Relaxed structures from a DFT study of these cases:
- the sublimation Cu4(C3H9O3P)4(O2CCF3)4(s) → Cu4(C3H9O3P)4(O2CCF3)4(g) (C3H9O3P has SMILES COP(OC)OC); molecular crystal, 2 formula units per primitive cell, an ordered model of a disordered crystal
- the sublimation 1/4 Cu4(C3H9O3P)4(O2CCF3)4(s) → CuC5F3H9O5P(g) (C3H9O3P has SMILES COP(OC)OC); molecular crystal, 2 formula units per primitive cell, an ordered model of a disordered crystal
- gaseous Cu4(C3H9O3P)4(O2CCF3)4 in the saturated vapor over solid Cu4(C3H9O3P)4(O2CCF3)4 (C3H9O3P has SMILES COP(OC)OC); molecular crystal, 2 formula units per primitive cell, an ordered model of a disordered crystal
- gaseous CuC5F3H9O5P in the saturated vapor over solid Cu4(C3H9O3P)4(O2CCF3)4 (C3H9O3P has SMILES COP(OC)OC); molecular crystal, 2 formula units per primitive cell, an ordered model of a disordered crystal
- gaseous Cu4(C3H9O3P)4(O2CCF3)4 (C3H9O3P has SMILES COP(OC)OC); 2 formula units per primitive cell, an ordered model of a disordered crystal
- gaseous CuC5F3H9O5P, the monomer of Cu4(C3H9O3P)4(O2CCF3)4 (C3H9O3P has SMILES COP(OC)OC); 2 formula units per primitive cell, an ordered model of a disordered crystal

They can include metastable forms, forms that only their symmetry keeps from distorting, and reference structures, such as a clean host or a free molecule. Many lattices were held, and may come from another functional.

The crystal (Cu4(C3H9O3P)4(O2CCF3)4), relaxed in rev-vdW-DF2 with the lattice free:
{"group": "P-1", "cell": {"a": 10.658, "b": 11.283, "c": 17.736, "alpha": 83.49, "beta": 79.21, "gamma": 80.42}, "sites": [["C", "2i", 0.0773, 0.4442, 0.407], ["C", "2i", 0.0833, 0.0066, 0.3484], ["C", "2i", 0.0927, 0.2696, 0.8064], ["C", "2i", 0.0985, 0.1285, 0.3006], ["C", "2i", 0.1205, 0.938, 0.8754], ["C", "2i", 0.1674, 0.4478, 0.1945], ["C", "2i", 0.2024, 0.2191, 0.0204], ["C", "2i", 0.2137, 0.8587, 0.124], ["C", "2i", 0.2186, 0.7441, 0.4835], ["C", "2i", 0.2241, 0.5884, 0.7559], ["C", "2i", 0.2246, 0.5984, 0.0007], ["C", "2i", 0.2484, 0.0126, 0.6454], ["C", "2i", 0.2799, 0.3854, 0.573], ["C", "2i", 0.3305, 0.178, 0.0519], ["C", "2i", 0.3459, 0.7217, 0.516], ["C", "2i", 0.3823, 0.1155, 0.4138], ["C", "2i", 0.4483, 0.4934, 0.3237], ["C", "2i", 0.4829, 0.8441, 0.2619], ["C", "2i", 0.489, 0.049, 0.7984], ["C", "2i", 0.4894, 0.5463, 0.1132], ["Cu", "2i", 0.0384, 0.132, 0.5131], ["Cu", "2i", 0.0971, 0.7478, 0.3469], ["Cu", "2i", 0.4069, 0.9458, 0.9484], ["Cu", "2i", 0.4943, 0.2121, 0.1609], ["F", "2i", 0.0189, 0.8196, 0.7176], ["F", "2i", 0.1051, 0.2618, 0.0764], ["F", "2i", 0.1397, 0.2076, 0.3392], ["F", "2i", 0.1622, 0.1301, 0.9898], ["F", "2i", 0.1823, 0.1146, 0.2333], ["F", "2i", 0.2184, 0.3111, 0.9636], ["F", "2i", 0.3264, 0.7056, 0.5942], ["F", "2i", 0.3978, 0.7815, 0.2404], ["F", "2i", 0.4066, 0.2356, 0.7321], ["F", "2i", 0.4094, 0.819, 0.4947], ["F", "2i", 0.4263, 0.6227, 0.4891], ["F", "2i", 0.4325, 0.879, 0.3331], ["H", "2i", 0.0222, 0.2857, 0.8595], ["H", "2i", 0.0251, 0.3756, 0.4422], ["H", "2i", 0.041, 0.9905, 0.9124], ["H", "2i", 0.0739, 0.4448, 0.1775], ["H", "2i", 0.0773, 0.1873, 0.7834], ["H", "2i", 0.0808, 0.5182, 0.4417], ["H", "2i", 0.0862, 0.9106, 0.8263], ["H", "2i", 0.1438, 0.9189, 0.1612], ["H", "2i", 0.1488, 0.6201, 0.0506], ["H", "2i", 0.1625, 0.6294, 0.714], ["H", "2i", 0.1646, 0.5692, 0.8123], ["H", "2i", 0.176, 0.4025, 0.384], ["H", "2i", 0.1765, 0.0578, 0.6903], ["H", "2i", 0.1814, 0.6002, 0.9489], ["H", "2i", 0.1904, 0.3709, 0.236], ["H", "2i", 0.1912, 0.259, 0.8188], ["H", "2i", 0.1993, 0.9921, 0.8546], ["H", "2i", 0.2039, 0.9496, 0.6193], ["H", "2i", 0.2259, 0.7672, 0.1532], ["H", "2i", 0.2314, 0.4602, 0.6073], ["H", "2i", 0.2439, 0.4451, 0.1439], ["H", "2i", 0.2803, 0.5094, 0.0117], ["H", "2i", 0.2814, 0.504, 0.7363], ["H", "2i", 0.3073, 0.8926, 0.1109], ["H", "2i", 0.3144, 0.0541, 0.4094], ["H", "2i", 0.3237, 0.419, 0.5151], ["H", "2i", 0.3301, 0.9626, 0.6708], ["H", "2i", 0.3476, 0.5277, 0.3466], ["H", "2i", 0.3537, 0.3286, 0.6021], ["H", "2i", 0.4001, 0.5778, 0.1525], ["H", "2i", 0.4179, 0.1562, 0.3562], ["H", "2i", 0.4626, 0.0652, 0.4405], ["H", "2i", 0.4688, 0.4881, 0.0724], ["H", "2i", 0.4699, 0.3757, 0.9186], ["H", "2i", 0.4935, 0.5665, 0.2884], ["H", "2i", 0.4992, 0.5418, 0.6288], ["O", "2i", 0.0056, 0.4885, 0.345], ["O", "2i", 0.0604, 0.0055, 0.4211], ["O", "2i", 0.0804, 0.3719, 0.7497], ["O", "2i", 0.089, 0.9204, 0.308], ["O", "2i", 0.1204, 0.7895, 0.5282], ["O", "2i", 0.1623, 0.8564, 0.0538], ["O", "2i", 0.1652, 0.5602, 0.2285], ["O", "2i", 0.1676, 0.8275, 0.9178], ["O", "2i", 0.1784, 0.3166, 0.5667], ["O", "2i", 0.2295, 0.7185, 0.4149], ["O", "2i", 0.3011, 0.1005, 0.5872], ["O", "2i", 0.3059, 0.6767, 0.7626], ["O", "2i", 0.3161, 0.6842, 0.9882], ["O", "2i", 0.3176, 0.2142, 0.4594], ["O", "2i", 0.3545, 0.2497, 0.0948], ["O", "2i", 0.3998, 0.0808, 0.031], ["O", "2i", 0.414, 0.5188, 0.8441], ["O", "2i", 0.4325, 0.0798, 0.864], ["O", "2i", 0.4467, 0.3955, 0.2771], ["O", "2i", 0.474, 0.0552, 0.2239], ["P", "2i", 0.0442, 0.6082, 0.2932], ["P", "2i", 0.2096, 0.1867, 0.5331], ["P", "2i", 0.2664, 0.8269, 0.976], ["P", "2i", 0.4404, 0.6449, 0.7936]]}

A free molecule (20 C, 4 Cu, 12 F, 36 H, 20 O and 4 P atoms), relaxed in rev-vdW-DF2:
96
pbc="F F F"
H -4.486 5.511 4.831
H -6.058 4.667 4.602
H -4.863 4.044 5.795
H -3.211 0.62 4.52
H -2.751 0.769 6.249
H -4.367 1.34 5.697
H -2.218 5.553 2.244
H -1.001 6.155 3.42
H -0.69 4.634 2.514
H 4.563 -5.356 -5.001
H 6.091 -4.422 -4.813
H 4.814 -3.85 -5.945
H 3.138 -0.533 -4.504
H 2.595 -0.615 -6.214
H 4.248 -1.174 -5.768
H 2.341 -5.558 -2.39
H 1.139 -6.187 -3.568
H 0.763 -4.713 -2.607
H 2.139 -0.567 2.019
H 3.65 0.065 2.752
H 2.62 -1.083 3.674
H -1.659 -1.5 3.87
H 0.066 -1.821 4.262
H -0.404 -1.332 2.6
H 1.605 2.803 5.468
H 0.011 3.633 5.684
H 0.138 1.86 5.934
H -2.177 0.508 -1.942
H -3.696 -0.153 -2.631
H -2.69 0.976 -3.601
H 1.581 1.464 -3.819
H -0.154 1.8 -4.148
H 0.368 1.272 -2.514
H -1.674 -2.835 -5.383
H -0.091 -3.672 -5.645
H -0.214 -1.898 -5.883
F -0.54 4.111 -2.531
F -2.65 3.518 -2.628
F -2.05 5.275 -1.446
F 0.777 -4.071 2.631
F 2.912 -3.581 2.521
F 2.122 -5.323 1.432
F -2.626 -2.51 -0.596
F -4.492 -1.656 0.17
F -3.112 -2.686 1.541
F 2.622 2.441 0.675
F 4.488 1.595 -0.102
F 3.113 2.653 -1.458
O -2.548 3.032 0.174
O 2.602 -3.071 -0.227
O -3.104 0.234 1.563
O 3.083 -0.245 -1.565
O -4.461 3.707 3.757
O -2.715 2.543 5.224
O -2.066 4.548 4.096
O 4.473 -3.58 -3.885
O 2.647 -2.434 -5.27
O 2.107 -4.504 -4.206
O 1.93 0.884 3.538
O -0.484 0.185 4.079
O 0.183 2.566 3.953
O -1.986 -0.982 -3.424
O 0.389 -0.212 -4.027
O -0.211 -2.612 -3.904
O -0.393 2.561 -0.395
O 0.473 -2.616 0.443
C -1.519 3.112 -0.548
C 1.612 -3.151 0.547
C -2.469 -0.516 0.78
C 2.464 0.472 -0.738
O -1.326 -0.307 0.27
O 1.34 0.234 -0.202
Cu -2.583 2.119 1.962
Cu 2.577 -2.132 -1.994
C -4.993 4.536 4.82
C -3.305 1.238 5.427
C -1.461 5.259 2.987
C 5.011 -4.352 -4.987
C 3.198 -1.108 -5.442
C 1.558 -5.282 -3.112
C 2.618 -0.248 2.958
C -0.622 -1.199 3.672
C 0.515 2.716 5.36
C -2.67 0.161 -2.864
C 0.55 1.162 -3.595
C -0.582 -2.754 -5.303
C -1.68 4.014 -1.799
C 1.848 -4.04 1.796
C -3.18 -1.857 0.458
C 3.176 1.806 -0.391
P -2.919 3.215 3.761
P 2.913 -3.151 -3.838
P 0.384 1.203 3.152
P -0.422 -1.261 -3.085
Cu -0.077 1.271 1.084
Cu 0.092 -1.335 -1.029

A free molecule (20 C, 4 Cu, 12 F, 36 H, 20 O and 4 P atoms), relaxed in rev-vdW-DF2:
96
pbc="F F F"
H -4.971 -4.011 5.566
H -6.331 -2.832 5.592
H -6.185 -4.014 4.243
H -5.125 -2.114 0.829
H -5.721 -3.737 0.342
H -6.51 -2.862 1.704
H -1.763 -3.053 5.205
H -1.23 -4.673 4.637
H -0.992 -3.237 3.584
H 6.126 4.793 -2.801
H 5.298 5.732 -1.507
H 4.549 5.593 -3.138
H 1.541 2.892 -5.247
H 1.046 4.224 -4.137
H 1.237 2.564 -3.501
H 4.624 0.667 -4.579
H 6.156 1.38 -5.19
H 4.578 2.083 -5.691
H 1.236 -4.284 -0.44
H 1.048 -4.344 -2.227
H 1.33 -2.772 -1.417
H -3.966 -1.501 -1.54
H -2.959 -2.572 -2.59
H -2.2 -1.208 -1.717
H -1.95 -5.709 -0.4
H -1.767 -6.28 1.298
H -3.243 -5.371 0.818
H -0.754 2.444 1.951
H -1.546 4.043 2.113
H 0.153 3.819 2.677
H 3.888 2.272 0.481
H 3.795 2.887 2.169
H 2.753 1.521 1.668
H 0.809 6.108 -0.614
H 1.949 6.033 -2.008
H 2.538 5.674 -0.345
F 1.5 1.42 4.12
F -0.391 1.914 5.11
F 0.668 0.061 5.638
F -1.18 -1.214 -4.342
F 0.673 -2.384 -4.429
F 0.478 -0.536 -5.61
F -2.05 2.418 -1.523
F -3.41 2.979 0.108
F -4.036 1.5 -1.398
F 2.159 -2.675 1.578
F 4.079 -2.659 0.526
F 3.714 -1.238 2.169
O -1.684 0.154 3.566
O 2.042 -0.249 -3.25
O -3.314 0.229 0.943
O 3.511 -0.217 -0.562
O -4.855 -2.381 4.247
O -4.641 -3.735 2.084
O -2.942 -4.011 3.742
O 4.459 3.905 -1.888
O 3.013 3.603 -3.97
O 5.238 2.504 -3.746
O -0.589 -3.605 -1.253
O -2.793 -2.862 -0.53
O -1.495 -4.262 1.064
O -0.16 3.956 0.608
O 2.214 3.439 1.003
O 1.376 4.207 -1.293
O 0.306 -0.545 2.709
O -0.03 0.269 -2.463
C -0.427 0.097 3.514
C 0.782 -0.289 -3.251
C -2.434 0.801 0.25
C 2.615 -0.8 0.101
O -1.191 0.555 0.229
O 1.367 -0.582 0.061
Cu -2.821 -1.035 2.412
Cu 3.017 1.045 -2.021
C -5.632 -3.382 4.952
C -5.557 -3.061 1.19
C -1.652 -3.709 4.328
C 5.155 5.081 -2.377
C 1.623 3.295 -4.227
C 5.132 1.602 -4.87
C 0.848 -3.756 -1.324
C -2.986 -1.978 -1.667
C -2.164 -5.486 0.654
C -0.594 3.533 1.923
C 3.225 2.457 1.337
C 1.686 5.599 -1.035
C 0.34 0.89 4.602
C 0.171 -1.116 -4.412
C -2.977 1.937 -0.66
C 3.14 -1.862 1.102
P -3.792 -2.796 3.101
P 3.892 2.782 -2.88
P -1.306 -3.011 0.083
P 1.065 3.172 -0.106
Cu -0.43 -1.338 1.05
Cu 0.604 1.216 -0.807

A free molecule (5 C, 1 Cu, 3 F, 9 H, 5 O and 1 P atoms), relaxed in rev-vdW-DF2:
24
pbc="F F F"
H -0.777 -1.941 3.22
H -2.419 -1.23 3.414
H -2.147 -2.573 2.246
H -2.248 -1.393 -1.762
H -2.443 -3.162 -1.517
H -3.179 -2.008 -0.35
H 1.632 -0.338 2.453
H 2.778 -1.402 1.567
H 2.095 0.05 0.753
O 2.274 2.052 -0.953
F 3.112 4.095 -2.488
F 1.124 4.937 -2.101
F 1.45 3.618 -3.836
O 0.162 2.271 -1.774
O -1.458 -0.658 1.698
O -1.097 -2.295 -0.247
O 0.825 -1.626 0.997
Cu -0.234 0.779 -0.735
C 1.415 2.592 -1.653
C -1.711 -1.676 2.707
C -2.321 -2.197 -1.013
C 1.896 -0.759 1.472
C 1.787 3.821 -2.529
P -0.515 -0.957 0.431

A free molecule (5 C, 1 Cu, 3 F, 9 H, 5 O and 1 P atoms), relaxed in rev-vdW-DF2:
24
pbc="F F F"
H -1.856 -2.42 -3.051
H -1.681 -3.804 -1.913
H -2.731 -2.408 -1.478
H -0.862 0.026 1.75
H -2.659 0.126 1.76
H -1.857 -1.474 1.6
H -0.268 2.024 -2.11
H -1.319 1.759 -3.543
H -2.051 1.861 -1.901
O 2.779 0.561 0.78
F 3.471 1.913 3.98
F 4.434 2.417 2.077
F 4.63 0.388 2.909
O 1.389 1.052 2.515
O -0.646 -2.124 -1.365
O -1.866 -0.232 -0.096
O -1.047 0.089 -2.393
Cu 1.245 -0.002 -0.108
C 2.495 0.985 1.975
C -1.815 -2.72 -1.997
C -1.793 -0.405 1.349
C -1.179 1.529 -2.481
C 3.766 1.434 2.748
P -0.579 -0.574 -1.006
